Relaxed structures: In0.5Ga0.5As/In0.1875Al0.0625Ga0.75As on In0.3125Al0.6875As(001)

Each layer is strained to the substrate's lattice, and an alloy is one quasirandom cell.

Bulk In0.5Ga0.5As, strained in its (001) plane (16 As, 8 Ga and 8 In atoms), relaxed in r2SCAN+rVV10:
32
Lattice="8.1982 0 0 0 8.1982 0 0 0 11.8755" pbc="T T T"
Ga 4.13 4.13 0.688
Ga 8.16 4.138 0.676
Ga 4.138 8.161 0.699
In 8.164 8.165 0.691
As 2.045 4.101 1.997
As 2.158 0.004 2.111
As 6.145 4.2 2.113
As 6.043 8.094 2.228
In 2.093 2.092 3.658
In 6.112 2.084 3.664
In 2.085 6.113 3.653
Ga 6.108 6.108 3.653
As 8.089 6.147 5.072
As 0.006 2.044 5.196
As 4.204 6.043 5.196
As 4.101 2.158 5.319
Ga 4.139 4.14 6.737
In 8.163 4.137 6.727
In 4.136 8.163 6.738
In 8.156 8.155 6.733
As 2.154 4.206 8.163
As 6.047 4.103 8.277
As 2.046 8.089 8.281
As 6.146 0.004 8.394
In 2.083 2.084 9.699
Ga 6.11 2.088 9.715
Ga 2.088 6.109 9.693
Ga 6.118 6.117 9.703
As 0.003 6.046 11.025
As 8.093 2.155 11.133
As 4.103 6.145 11.134
As 4.201 2.046 11.241

Bulk In0.1875Al0.0625Ga0.75As, strained in its (001) plane (1 Al, 16 As, 12 Ga and 3 In atoms), relaxed in r2SCAN+rVV10:
32
Lattice="8.1982 0 0 0 8.1982 0 0 0 11.3441" pbc="T T T"
In 0.019 0.013 0.688
Ga 4.081 0.017 0.697
Ga 0.019 4.08 0.67
Ga 4.087 4.084 0.686
As 6.143 4.012 2.019
As 6.055 0.096 2.128
As 2.066 4.098 2.101
As 2.143 8.195 2.21
Ga 2.082 2.08 3.544
Ga 6.111 2.088 3.537
In 6.12 6.119 3.546
Ga 2.093 6.115 3.551
As 8.194 2.144 4.876
As 4.097 2.066 4.99
As 0.1 6.053 4.962
As 4.013 6.143 5.073
In 0.012 0.02 6.399
Ga 4.08 0.02 6.42
Al 0.016 4.08 6.391
Ga 4.083 4.087 6.409
As 2.06 4.082 7.796
As 6.136 4.098 7.772
As 2.135 0.008 7.906
As 6.058 8.197 7.88
Ga 2.081 2.08 9.218
Ga 6.109 2.082 9.214
Ga 2.083 6.111 9.222
Ga 6.112 6.114 9.218
As 0.008 2.136 10.528
As 4.082 2.062 10.638
As 8.197 6.058 10.554
As 4.098 6.137 10.662

A superlattice of the two layers (1 Al, 48 As, 30 Ga and 17 In atoms), relaxed in r2SCAN:
96
Lattice="8.1982 0 0 0 8.1982 0 0 0 34.8293" pbc="T T T"
Ga 4.096 0.004 0.703
In 8.196 0.012 0.742
Ga 0.002 4.096 0.678
Ga 4.093 4.096 0.723
As 2.038 4.071 2.058
As 6.153 4.172 2.091
As 2.167 0.029 2.176
As 6.028 8.112 2.209
Ga 6.104 6.103 3.623
In 2.093 2.092 3.734
In 6.111 2.082 3.677
In 2.08 6.11 3.673
As 8.073 6.145 5.07
As 8.186 2.041 5.229
As 4.213 6.038 5.194
As 4.119 2.158 5.353
In 8.155 4.143 6.74
In 8.144 8.143 6.746
In 4.138 8.152 6.748
Ga 4.145 4.147 6.753
As 2.152 4.207 8.17
As 6.045 4.106 8.294
As 2.042 8.085 8.284
As 6.142 0.003 8.408
In 2.08 2.081 9.706
Ga 6.106 2.088 9.727
Ga 2.086 6.109 9.7
Ga 6.115 6.12 9.712
As 8.196 6.04 11.025
As 8.088 2.163 11.143
As 4.105 6.15 11.136
As 4.199 2.04 11.254
Ga 4.131 4.137 12.556
Ga 8.149 4.146 12.568
Ga 4.145 8.152 12.595
In 8.157 8.159 12.551
As 2.055 4.12 13.859
As 6.123 4.211 14.009
As 2.138 8.182 13.97
As 6.066 8.079 14.12
In 2.089 2.09 15.474
In 6.111 2.08 15.534
In 2.08 6.112 15.537
Ga 6.105 6.108 15.579
As 0.028 2.146 17.035
As 8.11 6.049 17
As 4.071 2.051 17.147
As 4.176 6.14 17.114
Ga 4.097 0.002 18.515
Ga 0.006 4.096 18.487
Ga 4.098 4.094 18.494
In 0.013 8.195 18.49
As 6.141 4.011 19.845
As 2.067 4.119 19.901
As 6.063 0.098 19.951
As 2.143 8.179 20.009
Ga 2.086 2.082 21.331
Ga 6.115 2.089 21.355
Ga 2.094 6.116 21.369
In 6.123 6.121 21.365
As 0.007 2.147 22.681
As 4.094 2.066 22.794
As 0.103 6.054 22.778
As 4.015 6.144 22.885
In 0.016 0.025 24.204
Ga 4.079 0.022 24.228
Al 0.021 4.08 24.198
Ga 4.084 4.086 24.214
As 2.062 4.084 25.602
As 6.14 4.097 25.574
As 2.137 0.01 25.711
As 6.06 0.001 25.682
Ga 2.085 2.081 27.019
Ga 6.113 2.082 27.015
Ga 2.086 6.112 27.024
Ga 6.115 6.115 27.019
As 0.012 2.136 28.326
As 4.086 2.064 28.436
As 0.003 6.06 28.355
As 4.099 6.138 28.464
In 0.026 0.016 29.831
Ga 4.082 0.022 29.839
Ga 0.025 4.079 29.809
Ga 4.088 4.084 29.83
As 6.149 4.013 31.154
As 2.066 4.091 31.246
As 6.058 0.1 31.263
As 2.146 0.004 31.356
Ga 2.084 2.082 32.707
Ga 6.116 2.093 32.67
Ga 2.091 6.113 32.681
In 6.123 6.121 32.673
As 8.18 2.131 34.03
As 4.119 2.071 34.134
As 0.1 6.073 34.089
As 4.013 6.133 34.19
